Relaxed structures: P4/mmm NbIr(100) on Fd-3m ZrMo2(100)

8 cells of NbIr(100) on 3 of ZrMo2(100), with [001] along [001]; the film is strained by −0.3% and −1.7% in the plane and +1.0% along its normal. The learned potential PET-MAD placed the film on the substrate, for up to three pairs of terminations. DFT then relaxed up to 6 Å on each side of the interface, with the rest of the substrate held and the rest of the film rigid, and the same atoms of each slab alone.

The interface (40 Ir, 42 Mo, 40 Nb and 21 Zr atoms), relaxed in r2SCAN+rVV10:
143
Lattice="5.3648 5.3648 0 -10.7296 5.3648 0 0 0 40.32" pbc="T T F"
Mo -8.04 4.184 7.091
Mo -2.675 4.184 7.091
Mo 2.69 4.184 7.091
Mo -8.046 6.521 7.089
Mo -2.682 6.521 7.089
Mo 2.683 6.521 7.089
Zr -10.724 5.365 7.91
Zr -5.359 5.365 7.91
Zr 0.006 5.365 7.91
Mo -4.015 2.686 8.783
Mo -1.332 2.683 8.783
Mo 1.35 2.686 8.783
Mo -6.697 8.048 8.783
Mo -1.332 8.048 8.783
Mo -4.015 8.051 8.783
Zr -8.041 5.366 9.783
Zr -2.676 5.366 9.783
Zr 2.689 5.366 9.783
Mo 0.004 1.341 10.666
Mo -5.36 4.02 10.671
Mo 0.004 4.02 10.671
Mo -5.361 6.706 10.666
Mo 0.004 6.706 10.666
Mo -5.36 9.385 10.671
Zr -2.68 2.683 11.629
Zr -8.045 8.047 11.629
Zr -2.68 8.047 11.629
Mo -9.388 5.365 12.578
Mo -6.706 5.365 12.578
Mo -4.024 5.365 12.578
Mo -1.341 5.365 12.578
Mo 1.341 5.365 12.578
Mo 4.024 5.365 12.578
Zr -5.365 2.682 13.526
Zr 0 2.682 13.526
Zr -5.365 8.047 13.526
Mo -8.052 6.706 14.445
Mo -2.677 9.378 14.449
Mo -2.691 1.351 14.481
Mo -2.676 4.026 14.489
Mo 2.682 4.041 14.464
Mo -2.686 6.686 14.477
Zr -5.353 5.352 15.421
Zr -0.005 5.372 15.45
Zr 5.354 5.364 15.406
Mo 1.343 2.692 16.341
Mo -6.706 8.037 16.314
Mo -4.049 8.041 16.313
Mo -4.029 2.704 16.382
Mo -1.302 2.664 16.354
Mo -1.351 8.043 16.352
Zr -8.051 5.36 17.222
Zr 2.659 5.345 17.329
Zr -2.656 5.361 17.429
Mo 0.028 1.176 18.219
Mo 0.094 4.033 18.303
Mo -5.33 4.139 18.256
Mo -5.383 6.65 18.259
Mo -0.144 6.741 18.302
Mo -5.402 9.437 18.254
Zr -2.56 2.555 18.982
Zr -8.005 7.975 19.003
Zr -2.816 8.141 18.984
Ir 3.392 4.942 20.211
Ir -8.307 5.438 20.172
Ir -3.694 5.943 20.269
Ir -1.403 4.397 20.395
Ir 0.414 2.239 20.474
Ir -6.101 3.341 20.502
Ir 1.129 6.607 20.477
Ir -5.487 8.112 20.501
Nb -6.021 5.768 21.587
Nb -5.125 10.521 21.625
Nb -3.785 3.725 21.791
Nb 1.015 4.404 21.751
Nb -1.29 6.534 21.805
Nb -1.829 1.799 21.867
Nb -7.855 7.79 21.866
Nb -3.2 8.5 21.885
Ir -3.584 6.075 23.228
Ir 0.503 2.09 23.307
Ir -6.152 3.494 23.315
Ir -1.466 4.156 23.264
Ir 3.235 4.815 23.262
Ir -8.209 5.463 23.291
Ir 1.152 6.785 23.299
Ir -5.527 8.143 23.288
Nb -1.836 1.787 24.732
Nb -3.821 3.771 24.746
Nb 0.864 4.448 24.734
Nb -5.876 5.825 24.699
Nb -1.187 6.481 24.749
Nb -7.879 7.828 24.709
Nb -3.167 8.455 24.701
Nb -5.178 10.474 24.698
Ir 0.514 2.11 26.164
Ir -6.192 3.451 26.164
Ir -1.498 4.122 26.164
Ir 3.196 4.792 26.164
Ir -8.204 5.463 26.164
Ir -3.51 6.133 26.164
Ir 1.184 6.804 26.164
Ir -5.522 8.145 26.164
Nb -1.833 1.774 27.604
Nb -3.845 3.786 27.604
Nb 0.849 4.457 27.604
Nb -5.857 5.798 27.604
Nb -1.163 6.469 27.604
Nb -7.869 7.81 27.604
Nb -3.175 8.48 27.604
Nb -5.186 10.492 27.604
Ir 0.511 2.108 29.035
Ir -6.195 3.449 29.035
Ir -1.501 4.12 29.035
Ir 3.193 4.791 29.035
Ir -8.207 5.461 29.035
Ir -3.513 6.132 29.035
Ir 1.182 6.802 29.035
Ir -5.524 8.143 29.035
Nb -1.835 1.773 30.476
Nb -3.846 3.785 30.476
Nb 0.848 4.456 30.476
Nb -5.858 5.797 30.476
Nb -1.164 6.468 30.476
Nb -7.87 7.809 30.476
Nb -3.176 8.479 30.476
Nb -5.188 10.491 30.476
Ir 0.511 2.105 31.988
Ir -6.195 3.446 31.988
Ir -1.501 4.117 31.988
Ir 3.194 4.788 31.988
Ir -8.207 5.458 31.988
Ir -3.512 6.129 31.988
Ir 1.182 6.799 31.988
Ir -5.524 8.141 31.988
Nb -1.832 1.769 33.239
Nb -3.844 3.781 33.239
Nb 0.851 4.451 33.239
Nb -5.855 5.793 33.239
Nb -1.161 6.463 33.239
Nb -7.867 7.804 33.239
Nb -3.173 8.475 33.239
Nb -5.185 10.487 33.239

The strained slab of P4/mmm NbIr(100) alone (40 Ir and 40 Nb atoms), relaxed in r2SCAN+rVV10:
80
Lattice="5.3648 5.3648 0 -10.7296 5.3648 0 0 0 25.92" pbc="T T F"
Ir 0.753 1.656 6.641
Ir -5.953 2.997 6.641
Ir -1.258 3.668 6.641
Ir 3.436 4.339 6.641
Ir -7.965 5.009 6.641
Ir -3.27 5.68 6.641
Ir 1.424 6.35 6.641
Ir -5.282 7.692 6.641
Nb -1.594 1.321 7.774
Nb -3.606 3.333 7.774
Nb 1.089 4.003 7.774
Nb -5.617 5.344 7.774
Nb -0.923 6.015 7.774
Nb -7.629 7.356 7.774
Nb -2.935 8.027 7.774
Nb -4.947 10.039 7.774
Ir 0.754 1.655 9.36
Ir -5.952 2.997 9.36
Ir -1.258 3.667 9.36
Ir 3.436 4.338 9.36
Ir -7.964 5.008 9.36
Ir -3.27 5.679 9.36
Ir 1.424 6.35 9.36
Ir -5.282 7.691 9.36
Nb -1.593 1.32 10.776
Nb -3.605 3.332 10.776
Nb 1.089 4.003 10.776
Nb -5.617 5.344 10.776
Nb -0.923 6.015 10.776
Nb -7.629 7.356 10.776
Nb -2.934 8.026 10.776
Nb -4.946 10.038 10.776
Ir 0.754 1.655 12.229
Ir -5.952 2.997 12.229
Ir -1.258 3.667 12.229
Ir 3.436 4.338 12.229
Ir -7.964 5.008 12.229
Ir -3.27 5.679 12.229
Ir 1.425 6.35 12.229
Ir -5.281 7.691 12.229
Nb -1.593 1.32 13.669
Nb -3.605 3.332 13.669
Nb 1.089 4.003 13.669
Nb -5.617 5.344 13.669
Nb -0.923 6.014 13.669
Nb -7.628 7.356 13.669
Nb -2.934 8.026 13.669
Nb -4.946 10.038 13.669
Ir 0.751 1.654 15.1
Ir -5.955 2.995 15.1
Ir -1.26 3.666 15.1
Ir 3.434 4.336 15.1
Ir -7.966 5.007 15.1
Ir -3.272 5.677 15.1
Ir 1.422 6.348 15.1
Ir -5.284 7.689 15.1
Nb -1.594 1.319 16.541
Nb -3.606 3.331 16.541
Nb 1.088 4.001 16.541
Nb -5.618 5.343 16.541
Nb -0.924 6.013 16.541
Nb -7.63 7.354 16.541
Nb -2.936 8.025 16.541
Nb -4.947 10.037 16.541
Ir 0.752 1.651 18.053
Ir -5.955 2.992 18.053
Ir -1.26 3.663 18.053
Ir 3.434 4.333 18.053
Ir -7.966 5.004 18.053
Ir -3.272 5.675 18.053
Ir 1.422 6.345 18.053
Ir -5.284 7.686 18.053
Nb -1.591 1.315 19.303
Nb -3.603 3.326 19.303
Nb 1.091 3.997 19.303
Nb -5.615 5.338 19.303
Nb -0.921 6.009 19.303
Nb -7.627 7.35 19.303
Nb -2.933 8.021 19.303
Nb -4.944 10.033 19.303

The interface (40 Ir, 42 Mo, 40 Nb and 21 Zr atoms), relaxed in r2SCAN+rVV10:
143
Lattice="5.3648 5.3648 0 -10.7296 5.3648 0 0 0 40.32" pbc="T T F"
Zr -5.321 2.687 6.953
Zr 0.044 2.687 6.953
Zr -5.321 8.051 6.953
Mo -8.028 4.118 7.72
Mo -2.663 4.118 7.72
Mo 2.701 4.118 7.72
Mo -8.04 6.612 7.72
Mo -2.675 6.612 7.72
Mo 2.69 6.612 7.72
Zr -10.716 5.365 8.604
Zr -5.351 5.365 8.604
Zr 0.014 5.365 8.604
Mo -4.015 2.682 9.536
Mo -1.334 2.682 9.525
Mo 1.35 2.682 9.536
Mo -6.698 8.047 9.525
Mo -4.015 8.047 9.536
Mo -1.334 8.047 9.525
Zr -8.042 5.365 10.465
Zr -2.677 5.365 10.465
Zr 2.688 5.365 10.465
Mo 0.001 1.332 11.395
Mo -5.364 4.025 11.394
Mo 0.001 4.025 11.394
Mo -5.364 6.697 11.395
Mo 0.001 6.697 11.395
Mo -5.364 9.39 11.394
Zr -2.682 2.682 12.345
Zr 2.682 2.682 12.345
Zr -2.682 8.047 12.345
Mo -9.388 5.365 13.293
Mo -6.706 5.365 13.293
Mo -4.024 5.365 13.293
Mo -1.341 5.365 13.293
Mo 1.341 5.365 13.293
Mo 4.024 5.365 13.293
Zr -5.353 2.677 14.223
Zr -0.002 2.675 14.246
Zr -5.387 8.06 14.231
Mo -8.061 4.046 15.145
Mo -2.692 6.703 15.128
Mo -2.689 4.001 15.159
Mo 2.683 4.05 15.203
Mo -8.068 6.726 15.181
Mo 2.7 6.694 15.221
Zr 0.029 5.346 16.138
Zr -5.384 5.385 16.145
Zr 5.345 5.372 16.219
Mo -4.081 8.04 16.973
Mo -1.353 8.077 16.955
Mo -4.043 2.696 17.053
Mo -1.285 2.656 17.096
Mo 1.284 2.71 17.061
Mo -6.702 8.075 17.06
Zr -2.645 5.339 17.918
Zr -8.045 5.4 17.997
Zr 2.743 5.452 18.25
Mo -0.12 6.676 18.822
Mo -5.354 4.174 18.975
Mo 0.028 4.025 19.127
Mo -5.429 6.693 19.13
Mo -5.268 9.292 19.135
Ir -2.797 7.858 19.198
Mo 0.251 1.202 19.292
Ir 2.607 2.662 19.308
Ir -2.55 3.063 19.426
Ir -3.54 5.516 20.544
Ir -8 4.716 20.676
Ir 1.462 6.255 20.735
Ir 3.684 4.684 20.763
Ir -0.709 8.07 20.944
Nb -1.252 1.915 21.334
Nb -1.12 5.284 21.324
Nb 1.239 3.77 21.732
Nb -7.568 7.297 21.722
Nb -5.689 5.379 21.925
Nb -3.113 7.79 21.89
Nb -3.634 3.218 22.011
Nb -4.883 10.275 21.992
Ir 0.795 1.659 23.421
Ir -1.194 3.638 23.424
Ir 3.445 4.228 23.435
Ir -3.227 5.599 23.404
Ir 1.389 6.227 23.421
Ir -5.26 7.687 23.396
Ir -7.96 4.946 23.455
Ir -0.619 8.292 23.523
Nb -1.635 1.252 24.699
Nb 1.143 3.953 24.843
Nb -5.569 5.253 24.824
Nb -0.894 5.95 24.768
Nb -7.596 7.283 24.794
Nb -3.58 3.253 24.884
Nb -2.939 7.97 24.873
Nb -4.955 10.003 24.897
Ir 0.77 1.593 26.316
Ir -1.242 3.605 26.316
Ir 3.452 4.276 26.316
Ir -7.948 4.946 26.316
Ir -3.253 5.617 26.316
Ir 1.441 6.288 26.316
Ir -5.265 7.629 26.316
Ir -0.571 8.299 26.316
Nb -1.577 1.258 27.756
Nb -3.589 3.27 27.756
Nb 1.105 3.941 27.756
Nb -5.601 5.282 27.756
Nb -0.906 5.952 27.756
Nb -7.612 7.293 27.756
Nb -2.918 7.964 27.756
Nb -4.93 9.976 27.756
Ir 0.767 1.592 29.187
Ir -1.244 3.604 29.187
Ir 3.45 4.274 29.187
Ir -7.95 4.945 29.187
Ir -3.256 5.615 29.187
Ir 1.438 6.286 29.187
Ir -5.268 7.627 29.187
Ir -0.574 8.298 29.187
Nb -1.578 1.257 30.628
Nb -3.59 3.269 30.628
Nb 1.104 3.939 30.628
Nb -5.602 5.281 30.628
Nb -0.908 5.951 30.628
Nb -7.614 7.292 30.628
Nb -2.92 7.963 30.628
Nb -4.931 9.975 30.628
Ir 0.768 1.589 32.14
Ir -1.244 3.601 32.14
Ir 3.45 4.271 32.14
Ir -7.95 4.942 32.14
Ir -3.256 5.612 32.14
Ir 1.438 6.283 32.14
Ir -5.268 7.624 32.14
Ir -0.574 8.295 32.14
Nb -1.575 1.253 33.39
Nb -3.587 3.264 33.39
Nb 1.107 3.935 33.39
Nb -5.599 5.276 33.39
Nb -0.905 5.947 33.39
Nb -7.611 7.288 33.39
Nb -2.917 7.959 33.39
Nb -4.928 9.97 33.39

The interface (40 Ir, 42 Mo, 40 Nb and 21 Zr atoms), relaxed in r2SCAN+rVV10:
143
Lattice="5.3648 5.3648 0 -10.7296 5.3648 0 0 0 40.32" pbc="T T F"
Mo -8.04 4.184 6.94
Mo -2.675 4.184 6.94
Mo 2.69 4.184 6.94
Mo -8.046 6.521 6.937
Mo -2.682 6.521 6.937
Mo 2.683 6.521 6.937
Zr -10.724 5.365 7.758
Zr -5.359 5.365 7.758
Zr 0.006 5.365 7.758
Mo -4.015 2.686 8.631
Mo -1.332 2.683 8.631
Mo 1.35 2.686 8.631
Mo -6.697 8.048 8.631
Mo -1.332 8.048 8.631
Mo -4.015 8.051 8.631
Zr -8.041 5.366 9.631
Zr -2.676 5.366 9.631
Zr 2.689 5.366 9.631
Mo 0.004 1.341 10.514
Mo -5.36 4.02 10.519
Mo 0.004 4.02 10.519
Mo -5.361 6.706 10.514
Mo 0.004 6.706 10.514
Mo -5.36 9.385 10.519
Zr -2.68 2.683 11.477
Zr -8.045 8.047 11.477
Zr -2.68 8.047 11.477
Mo -9.388 5.365 12.426
Mo -6.706 5.365 12.426
Mo -4.024 5.365 12.426
Mo -1.341 5.365 12.426
Mo 1.341 5.365 12.426
Mo 4.024 5.365 12.426
Zr -5.365 2.682 13.374
Zr 0 2.682 13.374
Zr -5.365 8.047 13.374
Mo -8.045 4.037 14.316
Mo -2.686 4.016 14.303
Mo 2.678 4.016 14.324
Mo -8.047 6.714 14.323
Mo -2.683 6.714 14.302
Mo 2.676 6.692 14.316
Zr -5.363 5.377 15.254
Zr -0.009 5.353 15.255
Zr 5.361 5.366 15.276
Mo -4.037 2.686 16.184
Mo -1.351 2.654 16.194
Mo 1.34 2.673 16.225
Mo -1.337 8.045 16.183
Mo -6.714 8.057 16.224
Mo -4.024 8.076 16.192
Zr -2.688 5.365 17.088
Zr 2.636 5.324 17.18
Zr -8.014 5.407 17.178
Mo -0.03 1.354 18.11
Mo -5.266 4.048 18.091
Mo -0.161 4.067 18.086
Mo -5.217 6.665 18.085
Mo -0.112 6.684 18.093
Mo -5.349 9.377 18.108
Zr -2.761 2.565 18.963
Zr -2.624 8.165 18.959
Zr 2.67 2.684 19.149
Nb -6.545 5.344 19.965
Nb 1.158 5.39 19.968
Nb 4.005 5.165 20.112
Nb -9.381 5.557 20.113
Nb -2.715 5.369 20.258
Nb -0.333 2.925 20.592
Nb -5.066 7.809 20.595
Nb -0.015 8.049 20.678
Ir -2.915 3.161 21.87
Ir 1.724 3.712 21.93
Ir -7.138 7.025 21.926
Ir -2.499 7.586 21.869
Ir -4.904 5.126 21.995
Ir -0.515 5.613 21.986
Ir -1.024 1.052 22.221
Ir -4.411 9.691 22.225
Nb -7.326 4.638 23.227
Nb 1.899 6.106 23.233
Nb 1.312 1.406 23.374
Nb -0.028 8.053 23.386
Nb -6.738 9.337 23.379
Nb -2.709 5.373 23.526
Nb -0.672 3.389 23.552
Nb -4.747 7.354 23.554
Ir -3.059 2.996 24.887
Ir 1.687 3.739 24.871
Ir -5.084 5.011 24.895
Ir -0.339 5.731 24.895
Ir -7.111 7.001 24.868
Ir -2.362 7.747 24.888
Ir -1.061 0.985 24.951
Ir -4.36 9.758 24.952
Nb 1.313 1.348 26.323
Nb -0.699 3.36 26.323
Nb 3.995 4.03 26.323
Nb -7.405 4.701 26.323
Nb -2.711 5.371 26.323
Nb 1.983 6.042 26.323
Nb -4.723 7.383 26.323
Nb -0.028 8.054 26.323
Ir -1.034 1.013 27.763
Ir -3.046 3.024 27.763
Ir 1.648 3.695 27.763
Ir -5.058 5.036 27.763
Ir -0.364 5.707 27.763
Ir -7.07 7.048 27.763
Ir -2.376 7.719 27.763
Ir -4.387 9.73 27.763
Nb 1.312 1.349 29.203
Nb -0.7 3.361 29.203
Nb 3.995 4.031 29.203
Nb -7.406 4.702 29.203
Nb -2.711 5.373 29.203
Nb 1.983 6.043 29.203
Nb -4.723 7.384 29.203
Nb -0.029 8.055 29.203
Ir -1.037 1.011 30.645
Ir -3.049 3.022 30.645
Ir 1.645 3.693 30.645
Ir -5.061 5.034 30.645
Ir -0.367 5.705 30.645
Ir -7.073 7.046 30.645
Ir -2.378 7.717 30.645
Ir -4.39 9.728 30.645
Nb 1.309 1.347 32.204
Nb -0.703 3.359 32.204
Nb 3.991 4.03 32.204
Nb -7.409 4.7 32.204
Nb -2.715 5.371 32.204
Nb 1.98 6.042 32.204
Nb -4.726 7.383 32.204
Nb -0.032 8.053 32.204
Ir -1.04 1.01 33.374
Ir -3.052 3.022 33.374
Ir 1.642 3.693 33.374
Ir -5.064 5.034 33.374
Ir -0.37 5.705 33.374
Ir -7.076 7.046 33.374
Ir -2.382 7.716 33.374
Ir -4.394 9.728 33.374

The strained slab of P4/mmm NbIr(100) alone (40 Ir and 40 Nb atoms), relaxed in r2SCAN+rVV10:
80
Lattice="5.3648 5.3648 0 -10.7296 5.3648 0 0 0 25.92" pbc="T T F"
Nb 1.292 1.355 6.58
Nb 3.99 4.023 6.579
Nb -0.588 3.23 6.746
Nb -7.544 4.841 6.757
Nb -2.719 5.367 6.83
Nb 2.102 5.903 6.757
Nb -4.852 7.514 6.75
Nb -0.041 8.054 6.835
Ir -1.029 0.998 7.992
Ir -3.046 3.009 7.954
Ir 1.65 3.677 7.992
Ir -5.081 5.049 7.954
Ir -0.362 5.693 7.954
Ir -7.093 7.065 7.992
Ir -2.398 7.732 7.954
Ir -4.414 9.745 7.993
Nb 1.304 1.346 9.459
Nb -0.712 3.36 9.469
Nb 3.982 4.032 9.459
Nb -7.414 4.699 9.471
Nb -2.722 5.371 9.464
Nb 1.97 6.042 9.472
Nb -4.733 7.383 9.471
Nb -0.039 8.054 9.466
Ir -1.044 1.014 10.89
Ir -3.057 3.026 10.897
Ir 1.637 3.695 10.891
Ir -5.069 5.036 10.897
Ir -0.376 5.707 10.897
Ir -7.083 7.049 10.891
Ir -2.388 7.718 10.898
Ir -4.401 9.73 10.891
Nb 1.301 1.349 12.303
Nb -0.711 3.361 12.303
Nb 3.983 4.031 12.303
Nb -7.417 4.702 12.303
Nb -2.723 5.372 12.303
Nb 1.971 6.043 12.303
Nb -4.735 7.384 12.303
Nb -0.041 8.055 12.303
Ir -1.046 1.013 13.743
Ir -3.058 3.025 13.743
Ir 1.636 3.696 13.743
Ir -5.07 5.037 13.743
Ir -0.376 5.708 13.743
Ir -7.082 7.049 13.743
Ir -2.388 7.719 13.743
Ir -4.399 9.731 13.743
Nb 1.3 1.35 15.184
Nb -0.712 3.362 15.184
Nb 3.983 4.032 15.184
Nb -7.418 4.703 15.184
Nb -2.723 5.373 15.184
Nb 1.971 6.044 15.184
Nb -4.735 7.385 15.184
Nb -0.041 8.056 15.184
Ir -1.049 1.012 16.626
Ir -3.061 3.023 16.626
Ir 1.633 3.694 16.626
Ir -5.073 5.035 16.626
Ir -0.379 5.706 16.626
Ir -7.085 7.047 16.626
Ir -2.39 7.718 16.626
Ir -4.402 9.729 16.626
Nb 1.297 1.348 18.185
Nb -0.715 3.36 18.185
Nb 3.979 4.031 18.185
Nb -7.421 4.701 18.185
Nb -2.727 5.372 18.185
Nb 1.968 6.042 18.185
Nb -4.738 7.384 18.185
Nb -0.044 8.054 18.185
Ir -1.052 1.011 19.355
Ir -3.064 3.023 19.355
Ir 1.63 3.694 19.355
Ir -5.076 5.035 19.355
Ir -0.382 5.706 19.355
Ir -7.088 7.047 19.355
Ir -2.394 7.717 19.355
Ir -4.405 9.729 19.355
